Relaxed surfaces of Y4GaSe3 (I4/mmm)

Miller indices refer to the conventional cell with roughly a = 5.8 Å, c = 11.7 Å. A slab's termination, or an adsorbate's site, needn't be the most stable one. Unless it was free, the lattice is the bulk crystal's, which may come from another functional.

A (001) slab (3 Ga, 9 Se and 12 Y atoms), relaxed in r2SCAN with the first 8 atoms held:
24
Lattice="5.7976 0 0 0 5.7976 0 0 0 29.9384" pbc="T T F"
Se 0 0 13.479
Y 2.899 0 13.479
Y 0 2.899 13.479
Ga 2.899 2.899 13.479
Y 2.899 2.899 16.327
Se 2.899 0 16.393
Se 0 2.899 16.393
Y 0 0 16.46
Ga 0 0 7.606
Se 2.899 2.899 7.612
Y 2.899 0 7.764
Y 0 2.899 7.764
Y 0 0 10.473
Se 2.899 0 10.594
Se 0 2.899 10.594
Y 2.899 2.899 10.622
Se 2.899 2.899 19.22
Ga 0 0 19.297
Y 2.899 0 19.334
Y 0 2.899 19.334
Y 0 0 22.031
Y 2.899 2.899 21.989
Se 2.899 0 22.403
Se 0 2.899 22.403
